Relaxed structures: Fddd TiSi2(111) on I4/mmm In(101)

3 cells of TiSi2(111) on 7 of In(101), with [01-1] along [10-1]; the film is strained by +1.9% and −2.9% in the plane and +0.7% along its normal. The learned potential PET-MAD placed the film on the substrate, for up to three pairs of terminations. DFT then relaxed up to 6 Å on each side of the interface, with the rest of the substrate held and the rest of the film rigid, and the same atoms of each slab alone.

The interface (35 In, 48 Si and 24 Ti atoms), relaxed in r2SCAN+rVV10:
107
Lattice="0 5.7638 0 -11.5745 2.8819 0 0 0 40.32" pbc="T T F"
In -1.654 1.05 6.816
In -9.921 3.932 6.816
In -6.614 3.932 6.816
In -3.307 3.932 6.816
In 0 3.932 6.816
In -8.268 6.814 6.816
In -4.96 6.814 6.816
In 0 0.064 9.523
In -8.267 2.946 9.523
In -4.96 2.946 9.523
In -1.653 2.946 9.523
In -9.921 5.828 9.523
In -6.614 5.828 9.523
In -3.307 5.828 9.523
In -6.614 1.969 12.154
In -3.307 1.969 12.154
In 0 1.969 12.154
In -8.268 4.851 12.154
In -4.96 4.851 12.154
In -1.654 4.851 12.154
In -9.921 7.733 12.154
In -8.524 6.69 14.728
In -4.702 6.808 14.731
In -1.539 1.041 14.77
In -6.649 3.672 14.803
In -0.084 3.967 14.788
In -3.314 3.997 15.288
In -9.836 3.787 15.473
In -6.611 5.981 16.959
In -0.815 2.031 17.506
In -4.576 2.501 17.748
In -0.584 4.916 17.88
In -9.539 5.833 17.879
In -7.7 2.975 18.107
In -3.652 5.415 18.219
Si -2.422 2.222 19.631
Si -6.253 5.117 19.571
Si -10.011 8.094 19.633
Si -5.937 1.691 20.396
Si -9.802 4.623 20.416
Si -2.062 4.549 20.454
Ti -0.522 0.725 20.619
Ti -4.398 3.623 20.624
Ti -8.249 6.526 20.64
Ti -7.496 3.607 21.433
Ti -11.343 6.498 21.489
Ti -3.628 6.471 21.456
Si -9.775 2.637 22.032
Si -2.042 2.597 22.012
Si -5.927 5.512 21.995
Si -5.189 2.636 22.798
Si -9.053 5.538 22.812
Si -1.333 5.529 22.815
Si -11.316 4.532 23.116
Si -3.606 4.527 23.112
Si -7.461 7.426 23.113
Si -2.892 1.584 24.068
Si -6.742 4.464 24.056
Si -10.604 7.348 24.07
Ti -1.347 3.548 24.382
Ti -9.066 3.558 24.386
Ti -5.21 6.432 24.382
Ti -0.607 0.609 25.286
Ti -4.465 3.491 25.286
Ti -8.323 6.373 25.286
Si -6.78 2.557 25.63
Si -10.638 5.439 25.63
Si -2.922 5.439 25.63
Si -9.883 2.53 26.541
Si -2.167 2.53 26.541
Si -6.025 5.412 26.541
Si -4.452 1.527 26.861
Si -8.31 4.409 26.861
Si -0.594 4.409 26.861
Si -11.413 4.381 27.772
Si -3.697 4.381 27.772
Si -7.555 7.263 27.772
Ti -2.156 0.57 28.117
Ti -6.015 3.451 28.117
Ti -9.873 6.333 28.117
Ti -9.136 3.38 29.002
Ti -1.419 3.38 29.002
Ti -5.278 6.262 29.002
Si -3.752 2.5 29.336
Si -7.61 5.382 29.336
Si -11.469 8.264 29.336
Si -6.855 2.398 30.283
Si -10.713 5.279 30.283
Si -2.997 5.28 30.283
Si -1.429 1.408 30.605
Si -5.287 4.29 30.605
Si -9.145 7.171 30.605
Si -4.516 1.343 31.305
Si -8.375 4.225 31.305
Si -0.658 4.225 31.305
Ti -10.731 3.323 31.94
Ti -3.015 3.323 31.94
Ti -6.873 6.205 31.94
Ti -6.186 3.24 32.713
Ti -10.044 6.122 32.713
Ti -2.328 6.122 32.713
Si -8.463 2.19 33.101
Si -0.747 2.19 33.101
Si -4.605 5.072 33.101
Si -4.47 1.621 33.634
Si -8.328 4.503 33.634
Si -0.612 4.503 33.634

The strained slab of Fddd TiSi2(111) alone (48 Si and 24 Ti atoms), relaxed in r2SCAN+rVV10:
72
Lattice="0 5.7638 0 -11.5745 2.8819 0 0 0 26.88" pbc="T T F"
Si -2.178 2.405 6.439
Si -6.037 5.287 6.439
Si -9.895 8.169 6.439
Si -5.887 1.821 7.061
Si -9.746 4.702 7.061
Si -2.029 4.703 7.061
Ti -0.46 0.791 7.39
Ti -4.318 3.673 7.39
Ti -8.177 6.555 7.39
Ti -7.484 3.612 8.175
Ti -11.342 6.494 8.175
Ti -3.626 6.494 8.175
Si -9.79 2.663 8.781
Si -2.074 2.663 8.781
Si -5.932 5.545 8.781
Si -5.203 2.636 9.517
Si -9.061 5.518 9.517
Si -1.345 5.518 9.517
Si -11.328 4.532 9.846
Si -3.612 4.533 9.846
Si -7.47 7.414 9.846
Si -2.892 1.57 10.797
Si -6.75 4.452 10.797
Si -10.608 7.334 10.797
Ti -9.077 3.553 11.114
Ti -1.361 3.553 11.114
Ti -5.219 6.435 11.114
Ti -0.61 0.604 12.024
Ti -4.468 3.486 12.024
Ti -8.326 6.368 12.024
Si -6.783 2.552 12.367
Si -10.641 5.434 12.367
Si -2.925 5.434 12.367
Si -9.886 2.525 13.279
Si -2.17 2.525 13.279
Si -6.028 5.407 13.279
Si -4.455 1.522 13.599
Si -8.313 4.404 13.599
Si -0.597 4.404 13.599
Si -11.416 4.376 14.51
Si -3.7 4.376 14.51
Si -7.558 7.258 14.51
Ti -2.159 0.565 14.855
Ti -6.018 3.446 14.855
Ti -9.876 6.328 14.855
Ti -9.139 3.375 15.74
Ti -1.422 3.375 15.74
Ti -5.281 6.257 15.74
Si -3.755 2.495 16.074
Si -7.613 5.377 16.074
Si -11.472 8.259 16.074
Si -6.858 2.393 17.021
Si -10.716 5.274 17.021
Si -3 5.274 17.021
Si -1.432 1.403 17.343
Si -5.29 4.285 17.343
Si -9.148 7.166 17.343
Si -4.519 1.338 18.043
Si -8.378 4.22 18.043
Si -0.661 4.22 18.043
Ti -10.734 3.318 18.678
Ti -3.018 3.318 18.678
Ti -6.876 6.2 18.678
Ti -6.189 3.235 19.451
Ti -10.047 6.117 19.451
Ti -2.331 6.117 19.451
Si -8.466 2.185 19.839
Si -0.75 2.185 19.839
Si -4.608 5.067 19.839
Si -4.473 1.616 20.372
Si -8.331 4.498 20.372
Si -0.615 4.498 20.372
